Relaxed structures from a DFT study of randomly placed B atoms on Si sites in NiSi2 (Fm-3m); 5.8 per 100 lattice sites, or 9% of the Si sites

They can include metastable forms, forms that only their symmetry keeps from distorting, and reference structures, such as a clean host or a free molecule. Many lattices were held, and may come from another functional. Learned potentials proposed many of the starting structures, and made any amorphous part.

A periodic cell (12 B, 69 Ni and 126 Si atoms), relaxed in PBEsol with the lattice free:
207
Lattice="5.2781 -7.9714 7.9699 -10.6603 -8.0433 -2.6592 7.9679 -7.9922 -10.6815" pbc="T T T"
Si -1.392 -14.639 -11.991
Ni 5.282 -10.705 -10.753
Ni -0.037 -15.992 -10.712
Ni 2.671 -13.321 -10.712
Ni -2.671 -13.204 -10.525
Si -1.37 -17.355 -9.384
Si 1.291 -17.342 -9.366
Si 1.313 -14.658 -9.375
Si 3.974 -14.661 -9.375
B -1.305 -11.977 -9.358
Si 1.29 -12.021 -9.359
Si 3.986 -12.009 -9.434
Si 4.002 -9.354 -9.367
Si 6.636 -9.356 -9.392
Si -4.013 -14.592 -9.337
Si -1.359 -14.616 -9.341
Ni -0.04 -13.302 -8.052
Ni -2.672 -10.836 -8.135
Ni 8.011 -10.7 -8.077
Ni -0.052 -18.687 -8.035
Ni -2.699 -16.01 -8.03
Ni 2.647 -16.018 -8.036
Ni -5.359 -13.326 -8.022
Ni 5.323 -13.334 -8.042
Ni 2.665 -10.68 -8.025
Ni 5.34 -7.987 -8.022
Si -4.025 -12.014 -6.767
Si 1.285 -20.018 -6.677
Si -1.378 -17.352 -6.677
Si 3.995 -17.377 -6.717
Si 1.292 -17.344 -6.696
Si -4.04 -14.677 -6.678
Si -1.36 -14.653 -6.699
Si 1.294 -14.672 -6.698
Si 3.989 -14.674 -6.702
Si 6.718 -14.692 -6.72
Si -6.719 -11.959 -6.658
Si -1.363 -11.961 -6.747
Si 1.291 -11.992 -6.695
Si 3.981 -12.019 -6.695
Si 6.652 -11.999 -6.714
Si 9.277 -12.036 -6.739
Si -3.86 -9.419 -6.707
B -1.442 -9.434 -6.733
Si 1.286 -9.353 -6.662
Si 3.971 -9.318 -6.684
Si 6.661 -9.339 -6.706
Si 3.986 -6.665 -6.667
Ni 2.624 -18.68 -5.356
Ni 5.32 -16.035 -5.384
Ni 7.996 -13.362 -5.406
Ni -2.698 -13.332 -5.358
Ni 5.305 -10.668 -5.352
Ni -5.343 -10.632 -5.421
Ni -0.086 -10.643 -5.403
Ni -2.619 -8.077 -5.367
Ni -0.044 -16.009 -5.341
Ni 2.624 -13.344 -5.349
Ni 2.629 -7.986 -5.33
Si 6.668 -19.996 -4.082
Si 6.657 -17.399 -4.062
Si 9.258 -17.365 -4.096
Si 6.619 -14.663 -4.051
Si 9.272 -14.664 -4.062
Si 11.899 -14.639 -4.069
Si 9.278 -11.989 -4.05
Si -6.653 -9.375 -4.057
Si 1.31 -22.625 -3.986
Si 3.948 -19.996 -3.952
Si -1.374 -17.361 -3.98
Si 1.274 -17.365 -3.99
Si 3.956 -17.341 -4.012
Si -4.027 -14.676 -3.998
Si -1.379 -14.675 -3.99
Si 1.291 -14.674 -3.993
Si 3.953 -14.707 -4.016
Si -6.681 -11.998 -4.038
Si -4.043 -11.987 -4.035
Si -1.367 -12.003 -4.023
Si 1.264 -11.991 -4.018
Si 3.939 -11.984 -4.01
Si 6.634 -12.024 -4.024
Si -9.342 -9.394 -4.039
Si -4.002 -9.285 -4.049
Si -1.346 -9.345 -4.03
Si 1.252 -9.301 -4.011
Si 3.955 -9.325 -3.997
Si 6.619 -9.302 -4.022
B -3.958 -6.784 -4.037
Si -1.513 -6.635 -3.99
Si 1.284 -6.598 -3.972
Si 3.951 -6.607 -4.018
B 1.326 -3.979 -4.02
Si 1.28 -19.988 -3.948
Ni -2.947 -5.228 -2.832
Ni 5.285 -18.685 -2.693
Ni 7.924 -16.005 -2.707
Ni -5.367 -13.345 -2.66
Ni 5.262 -13.346 -2.678
Ni 10.604 -13.298 -2.673
Ni -8.042 -10.729 -2.677
Ni -2.692 -10.681 -2.681
Ni 7.943 -10.652 -2.682
Ni 2.575 -10.642 -2.664
Ni -5.299 -8.009 -2.715
Ni -0.068 -7.971 -2.651
Ni 5.276 -7.965 -2.663
Ni 2.61 -5.251 -2.71
Ni -0.058 -18.713 -2.618
Ni -2.696 -16.026 -2.631
Ni 2.607 -16.036 -2.648
Ni -0.045 -13.338 -2.646
Si 6.572 -17.323 -1.353
Si 9.242 -14.644 -1.375
Si -9.326 -9.42 -1.35
Si -6.675 -9.355 -1.389
Si -4.012 -9.331 -1.353
Si -6.636 -6.685 -1.359
Si -4.023 -6.598 -1.44
Si -1.419 -6.584 -1.395
Si -1.474 -4.044 -1.437
B 1.247 -20.013 -1.316
Si 1.263 -17.414 -1.326
Si 3.938 -17.448 -1.299
Si -4.012 -14.659 -1.297
Si -1.352 -14.698 -1.286
Si 1.263 -14.716 -1.283
Si 3.915 -14.69 -1.317
Si 6.563 -14.705 -1.327
Si -6.774 -12.032 -1.335
Si -4.006 -12.021 -1.328
Si -1.353 -11.989 -1.258
Si 1.27 -11.995 -1.292
Si 3.917 -12.009 -1.329
Si 6.586 -11.983 -1.341
Si 9.259 -11.986 -1.321
Si -1.354 -9.362 -1.322
Si 3.917 -9.305 -1.329
Si 6.611 -9.314 -1.323
Si 1.292 -6.632 -1.342
Si 3.917 -6.636 -1.331
B -3.998 -4.063 -1.309
Si 1.281 -3.989 -1.341
Si -1.392 -17.37 -1.207
Si 1.245 -9.337 -1.223
Ni 5.18 -16.069 0.037
Ni 2.577 -13.339 0.036
Ni 7.879 -13.329 0.004
Ni -5.355 -10.688 -0.019
Ni 5.254 -10.657 0.002
Ni -2.674 -7.968 -0.047
Ni 2.557 -7.992 0.029
Ni -0.015 -5.294 -0.012
Ni -0.065 -16.078 0.095
Ni -2.614 -13.31 0.072
Ni -0.047 -10.695 0.093
B -1.452 -17.389 1.271
Si -4.021 -14.692 1.314
Si 6.524 -14.647 1.342
Si -6.711 -12.032 1.287
Si -3.97 -12.01 1.328
Si 3.903 -11.981 1.335
Si 9.261 -11.965 1.319
Si -3.962 -9.356 1.297
Si -1.269 -9.322 1.332
B 1.259 -9.315 1.303
Si 3.872 -9.307 1.32
Si 6.589 -9.32 1.332
Si -1.311 -6.686 1.314
Si 3.924 -6.643 1.315
Si -1.288 -3.993 1.297
B 1.289 -4.002 1.264
Si 1.286 -14.698 1.419
Si 3.943 -14.68 1.352
Si -1.304 -14.629 1.387
B -1.248 -12.064 1.383
Si 1.19 -11.982 1.435
Si 6.58 -11.977 1.425
Si 1.276 -6.641 1.368
Ni -2.664 -16.054 2.586
Ni -5.375 -13.355 2.626
Ni -2.58 -10.723 2.591
Ni 2.532 -10.604 2.576
Ni 2.55 -5.301 2.61
Ni 5.24 -13.258 2.733
Ni 7.904 -10.656 2.691
Ni 0.063 -8.016 2.652
Ni 5.274 -7.967 2.656
Ni 0.092 -13.375 2.786
B 1.293 -11.864 3.813
Si -1.261 -12.03 3.925
Si 3.807 -11.946 3.942
Si 1.297 -9.367 3.941
Si 3.923 -9.316 3.94
B 1.298 -6.639 3.891
Si 3.86 -6.624 3.949
Si -4.01 -14.699 3.953
Si -1.336 -14.674 3.962
Si -4.002 -12.002 3.953
Si -1.277 -9.387 3.977
Si 6.653 -9.364 3.983
Ni 5.267 -10.7 5.23
Ni 2.557 -7.948 5.237
Ni -5.38 -16.006 5.296
Ni -2.715 -13.325 5.297
Ni 0.115 -10.809 5.286
Si 3.935 -9.311 6.585

A periodic cell (12 B, 69 Ni and 126 Si atoms), relaxed in PBEsol with the lattice free:
207
Lattice="7.9355 7.9147 -5.3443 -10.6312 7.9558 -2.6862 0.0023 7.9583 13.4301" pbc="T T T"
Si -1.347 14.527 -6.713
Si -4.046 14.56 -6.702
Ni 0.029 10.635 -5.413
Ni -2.697 13.229 -5.367
Si 3.969 6.672 -4.05
Si -4.007 9.249 -4.022
Si 6.56 9.238 -4.037
Si -1.305 9.28 -4.041
Si 1.393 9.272 -4.016
B 3.905 9.258 -3.974
Si 3.935 11.788 -4.003
Si -6.672 11.922 -4.038
Si -4.03 11.9 -4.025
Si -1.333 11.912 -4.042
Si 1.299 11.871 -4.007
Si -1.37 14.543 -3.991
Si 1.298 14.522 -4.017
Si -4.036 14.592 -4.043
Ni 2.642 5.298 -2.71
Ni -5.34 7.913 -2.669
Ni 0.05 7.998 -2.675
Ni 5.226 7.988 -2.712
Ni 2.627 10.508 -2.652
Ni -7.999 10.591 -2.692
Ni -2.669 10.582 -2.681
Ni -5.359 13.269 -2.686
Ni -2.699 15.895 -2.66
Ni -0.023 13.217 -2.632
Si -4.074 3.935 -1.363
Si 1.311 3.968 -1.358
Si -1.323 6.63 -1.356
Si -9.331 9.26 -1.362
Si -1.343 3.935 -1.34
Si -6.661 6.524 -1.347
Si -3.995 6.588 -1.328
Si 3.94 6.643 -1.332
Si 1.336 6.708 -1.333
Si -6.656 9.27 -1.341
Si -3.998 9.261 -1.321
Si -1.27 9.257 -1.339
B 1.345 9.258 -1.311
Si 3.903 9.258 -1.334
Si 6.563 9.254 -1.312
Si 1.328 11.819 -1.333
Si -6.676 11.95 -1.332
Si -4.008 11.934 -1.343
Si -1.349 11.891 -1.299
Si 3.941 11.862 -1.299
Si 1.292 14.539 -1.271
Si -4.045 14.584 -1.314
Si -1.358 14.576 -1.304
Si -4.049 17.232 -1.297
Si -1.381 17.235 -1.3
Ni -2.724 2.584 -0.006
Ni -5.353 5.222 -0.028
Ni 0 5.31 -0.008
Ni -2.653 7.934 0.019
Ni -7.976 7.95 0.005
Ni 2.635 8.011 0.006
Ni 0.037 10.527 -0.007
Ni -5.345 10.624 0.019
Ni -2.702 13.257 0.037
Ni -5.4 15.939 -0.011
Ni 5.216 10.512 0.081
Ni 2.635 13.197 0.066
Ni -0.043 15.918 0.071
Ni -2.656 18.589 0.057
Si -1.361 3.958 1.314
Si -4.007 6.574 1.336
Si -9.3 9.313 1.349
Si -3.994 9.277 1.348
Si -1.33 11.908 1.337
Si -9.3 11.975 1.347
Si -6.677 12.036 1.35
B -6.677 14.63 1.298
Si -4.116 14.62 1.34
B -1.272 19.954 1.259
Si 1.335 4.002 1.355
Si -1.302 6.636 1.386
Si 1.32 6.659 1.352
Si 3.95 6.731 1.373
B 3.884 9.233 1.386
Si -6.66 9.297 1.37
Si -1.314 9.269 1.378
Si 1.39 9.265 1.352
Si 3.949 11.806 1.422
Si 1.315 11.858 1.391
Si 6.597 11.889 1.379
Si -4.065 11.981 1.393
Si 3.953 14.549 1.411
Si -1.381 14.576 1.395
Si 1.316 14.586 1.39
Si -4.04 17.226 1.353
Si -1.387 17.296 1.404
Si 1.242 17.301 1.424
Ni -0.014 2.659 2.679
Ni -2.655 5.277 2.697
Ni 2.678 5.377 2.694
Ni -5.318 7.938 2.7
Ni 2.631 10.484 2.747
Ni -2.696 10.623 2.699
Ni -7.98 10.661 2.717
Ni -0.007 13.226 2.712
Ni -5.484 13.42 2.662
Ni -2.722 15.891 2.727
Ni -5.37 18.49 2.736
Ni -0.191 18.724 2.7
Ni -2.517 21.021 2.679
Ni 0.065 8.004 2.756
Ni 5.292 13.221 2.751
Ni 2.635 15.962 2.752
Si 1.403 6.695 4.048
Si 3.902 9.172 4.011
Si -6.65 9.308 4.036
Si -1.3 9.278 4.035
Si 1.333 11.834 4.038
Si -4.061 11.988 3.995
Si -6.655 12.059 4.04
B -6.677 14.603 4.021
Si -1.363 14.578 4.041
Si 3.952 14.627 4.042
Si -1.368 17.309 4.025
Si 1.284 17.279 4.009
Si -3.931 19.834 4.02
Si -1.334 3.966 4.081
Si -3.972 6.615 4.051
Si -1.297 6.63 4.051
B 1.411 9.182 4.092
Si -3.994 9.284 4.07
Si -1.324 11.892 4.061
Si 3.963 11.863 4.067
Si 6.661 11.883 4.093
Si 6.705 14.513 4.075
Si -4.122 14.568 4.054
Si 1.313 14.563 4.055
Si -6.675 17.084 4.057
Si -4.061 17.17 4.1
B -1.353 19.855 4.144
Si -9.239 12.015 4.182
Ni 5.295 15.891 5.324
Ni 2.621 18.516 5.338
Ni 0.033 5.315 5.415
Ni 2.769 7.828 5.352
Ni -2.644 7.952 5.402
Ni 0.05 10.512 5.354
Ni -5.355 10.652 5.38
Ni -2.687 13.229 5.377
Ni 2.638 13.226 5.393
Ni -7.84 13.41 5.385
Ni -5.477 15.745 5.436
Ni -0.02 15.931 5.36
Ni -2.685 18.535 5.387
Ni -0.017 21.098 5.419
Ni -2.686 23.788 5.356
Si 1.384 9.197 6.621
Si 3.961 17.201 6.629
Si 1.439 6.642 6.733
Si -3.993 9.3 6.746
Si -1.335 11.876 6.71
Si 1.319 11.869 6.732
Si 3.947 11.858 6.748
Si -6.744 12.047 6.732
Si -9.204 14.54 6.725
Si -4.068 14.547 6.727
Si 6.66 14.502 6.659
Si -1.357 14.572 6.705
Si 1.323 14.606 6.724
Si 3.977 14.573 6.715
Si -6.755 17.112 6.718
Si -4.063 17.166 6.701
Si -1.338 17.231 6.728
Si 1.327 17.288 6.723
Si -1.332 19.839 6.676
B 1.339 19.825 6.664
Si -4.012 19.853 6.718
Si -1.275 6.646 6.766
Si -1.293 9.251 6.766
Si -4.021 11.918 6.756
B -6.71 14.569 6.797
Ni -0.011 13.243 8.048
Ni 5.301 13.221 8.035
Ni -5.365 18.51 8.045
Ni 0.119 7.977 8.123
Ni -2.687 10.549 8.104
Ni 2.591 10.485 8.093
Ni -5.368 13.263 8.061
Ni -7.999 15.857 8.056
Ni -2.675 15.889 8.062
Ni 2.689 15.953 8.066
B -3.978 9.279 9.437
Si -1.279 9.266 9.381
Si 1.32 11.849 9.388
Si -6.708 11.927 9.439
Si -4.006 11.879 9.382
Si -1.336 11.896 9.405
Si 3.951 11.881 9.38
Si -9.275 14.45 9.402
Si -4.008 14.547 9.403
Si -6.671 14.559 9.356
Si -1.318 14.583 9.42
Si 1.328 14.586 9.39
Si -6.677 17.191 9.403
B 1.351 9.217 9.475
Ni 0.027 10.559 10.718
Ni -2.663 13.229 10.748
Si 1.331 9.239 12.002
Si -1.338 9.26 12.071

A periodic cell (12 B, 69 Ni and 126 Si atoms), relaxed in PBEsol with the lattice free:
207
Lattice="-2.6663 -13.2544 0.0188 -10.6835 2.6657 -7.9771 5.3565 -2.6368 -13.3051" pbc="T T T"
Si -6.639 -6.592 -19.989
Si -6.661 -3.939 -19.976
Si -6.624 -11.981 -19.915
Si -6.642 -9.232 -19.924
Si -3.937 -1.32 -19.946
Ni -5.184 -13.395 -18.607
Ni -7.984 -10.61 -18.602
Ni -5.268 -7.873 -18.588
Ni -2.683 -5.3 -18.59
Ni -5.311 -2.624 -18.627
Si -6.613 -11.981 -17.302
Si -3.967 -11.989 -17.302
Si -9.343 -11.946 -17.262
Si -6.639 -9.247 -17.291
Si -3.978 -9.22 -17.3
Si -6.618 -6.595 -17.303
B -3.986 -6.589 -17.279
Si -1.348 -6.588 -17.315
Si -6.649 -3.953 -17.29
Si -3.98 -3.991 -17.281
Si -1.356 -3.851 -17.281
Si -6.658 -1.317 -17.309
Si -3.907 -1.327 -17.252
B -1.378 -1.324 -17.218
Ni -2.673 -13.292 -15.977
Ni -5.309 -10.609 -15.976
Ni -7.997 -7.923 -15.963
Ni -2.683 -7.883 -16.014
Ni -5.288 -5.305 -15.992
Ni 0.011 -5.254 -15.979
Ni -8.01 -2.632 -15.953
Ni -2.671 -2.589 -15.92
Ni -5.288 -0.038 -15.948
Si -3.988 -6.593 -14.684
Si -1.336 -1.33 -14.681
Si -1.321 -14.588 -14.623
Si -6.665 -11.978 -14.625
Si -9.373 -11.927 -14.622
Si -3.992 -11.939 -14.634
Si -1.324 -11.926 -14.639
Si 1.362 -11.91 -14.633
Si -9.345 -9.267 -14.62
Si -6.655 -9.277 -14.63
Si 1.412 -9.258 -14.618
Si -3.979 -9.247 -14.644
Si -1.325 -9.234 -14.642
Si -9.364 -6.596 -14.639
Si -6.652 -6.6 -14.622
Si -1.329 -6.591 -14.643
Si 1.365 -6.587 -14.647
Si -6.644 -3.963 -14.64
Si 1.42 -3.953 -14.591
Si -3.981 -3.897 -14.634
Si -1.314 -3.947 -14.616
Si -6.634 -1.3 -14.63
B -3.99 -1.323 -14.65
Ni -5.348 -13.303 -13.339
Ni 0.022 -13.245 -13.294
Ni -7.994 -10.594 -13.285
Ni -2.652 -10.581 -13.297
Ni 2.723 -10.558 -13.311
Ni -5.314 -7.927 -13.289
Ni 0.02 -7.914 -13.301
Ni -8.012 -5.273 -13.293
Ni -2.67 -5.283 -13.283
Ni 2.708 -5.229 -13.323
Ni 0.068 -2.679 -13.274
Ni -5.303 -2.602 -13.332
Ni -8.055 0.058 -13.339
Si 1.345 -14.596 -11.967
Si -6.653 -11.934 -11.963
Si -4.008 -11.929 -11.975
Si 1.359 -11.897 -11.955
Si 1.344 -9.251 -11.964
Si 1.373 -6.508 -11.991
Si -6.648 -3.951 -11.959
Si -1.272 -3.955 -11.965
B 1.38 -3.974 -12.001
Si 3.985 -3.969 -12.018
Si 1.351 -1.361 -11.958
Si -9.371 -1.275 -11.956
Si -6.685 -1.292 -11.997
Si -3.991 -1.319 -12.016
Si -1.321 -1.336 -11.992
Si -9.353 -11.915 -11.948
Si -1.319 -11.919 -11.946
Si -3.974 -9.255 -11.93
Si -1.314 -9.254 -11.902
Si -9.32 -9.241 -11.929
Si -6.662 -9.242 -11.937
Si -9.347 -6.587 -11.922
Si -6.667 -6.601 -11.909
Si -3.981 -6.621 -11.923
Si -1.315 -6.607 -11.941
Si -4.014 -3.969 -11.941
Si -9.368 -3.947 -11.948
Ni 2.688 -7.928 -10.654
Ni 0.053 -5.236 -10.664
Ni 2.649 -2.692 -10.681
Ni -2.666 -13.241 -10.613
Ni -10.674 -10.59 -10.606
Ni -5.324 -10.578 -10.61
Ni -0.018 -10.562 -10.586
Ni -2.615 -7.965 -10.563
Ni -7.962 -7.881 -10.563
Ni -5.364 -5.318 -10.57
Ni -10.736 -5.249 -10.583
Ni -8.004 -2.621 -10.629
Ni -2.668 -2.647 -10.621
Ni -5.339 0.008 -10.636
Si -6.674 -11.903 -9.28
Si -3.998 -11.903 -9.27
Si 1.323 -11.944 -9.287
Si -1.339 -11.849 -9.269
Si -12.032 -9.266 -9.282
Si -9.322 -9.256 -9.276
B -1.359 -9.283 -9.268
Si 1.311 -9.253 -9.308
Si -6.656 -9.209 -9.269
Si -9.326 -6.602 -9.282
B -6.625 -6.635 -9.252
Si -4.046 -6.624 -9.275
Si -1.333 -6.606 -9.297
Si 1.326 -6.619 -9.322
Si -9.374 -3.97 -9.295
Si -6.671 -3.994 -9.281
Si -1.313 -3.962 -9.286
Si 1.348 -3.949 -9.332
Si -9.361 -1.29 -9.301
Si -6.653 -1.332 -9.272
Si -4.006 -1.321 -9.292
Si -1.332 -1.308 -9.28
Si 1.338 -1.327 -9.278
Si -9.379 1.333 -9.3
Si -3.934 -9.252 -9.224
Si -4.017 -3.961 -9.22
Si -6.681 1.333 -9.245
Ni -2.658 -10.545 -7.956
Ni -5.305 -7.961 -7.955
Ni -0.051 -7.97 -8.019
Ni -7.967 -5.32 -8.002
Ni -10.713 -2.669 -8.024
Ni -7.98 0.024 -7.952
Ni -0.036 -13.294 -7.935
Ni -8.022 -10.611 -7.947
Ni -10.681 -7.958 -7.934
Ni -2.699 -5.257 -7.94
Ni -5.311 -2.652 -7.901
Ni 0.033 -2.608 -7.936
Ni -2.687 0.022 -7.94
B -3.999 -9.268 -6.682
Si -1.374 -9.268 -6.694
Si -6.641 -6.621 -6.716
Si -4.003 -6.616 -6.654
Si 1.312 -6.616 -6.658
B -4.001 -3.974 -6.663
Si 1.331 -3.924 -6.656
Si -9.349 -1.335 -6.655
B 1.326 -1.325 -6.652
B -6.668 1.339 -6.7
Si -1.341 -11.965 -6.643
Si -6.752 -11.912 -6.609
Si -3.976 -11.856 -6.647
Si -9.327 -9.356 -6.613
Si -6.605 -9.275 -6.649
Si -9.321 -6.617 -6.633
Si -1.362 -6.627 -6.647
Si -9.321 -3.969 -6.628
Si -6.637 -3.959 -6.631
Si -1.397 -3.94 -6.641
Si -6.685 -1.257 -6.606
Si -4.054 -1.295 -6.6
Si -1.309 -1.319 -6.638
Ni -2.716 -7.988 -5.37
Ni -5.29 -5.257 -5.367
Ni -2.737 -2.65 -5.35
Ni -2.638 -13.288 -5.349
Ni -5.296 -10.58 -5.349
Ni 0.005 -10.589 -5.308
Ni -7.989 -7.949 -5.32
Ni -0.029 -5.283 -5.315
Ni -5.502 0.172 -5.298
Si -6.691 -11.921 -3.991
Si -4 -11.946 -4.003
Si -1.332 -11.939 -3.985
Si -6.668 -9.29 -3.989
Si -4.004 -9.276 -4.035
Si -1.354 -9.261 -3.995
Si -6.659 -6.584 -4.017
Si -3.993 -6.614 -4.003
Si -4.005 -3.973 -4.02
Si -1.37 -3.951 -3.975
Si -4.058 -1.271 -4.015
Si -1.349 -1.33 -3.976
Si 1.318 -1.318 -4.03
Si -1.358 -6.638 -3.948
Ni -2.676 -10.609 -2.651
Ni -5.337 -7.933 -2.658
Ni -2.646 -0.031 -2.656
Ni -2.635 -5.326 -2.616
Ni -0.055 -2.595 -2.617
Si -3.999 -12.004 -1.314
Si -1.329 -9.241 -1.306
B -1.352 -6.613 -1.315
Si -1.343 -3.958 -1.319
B -1.368 -1.313 -1.316
Ni -0.025 -0.058 -0.019
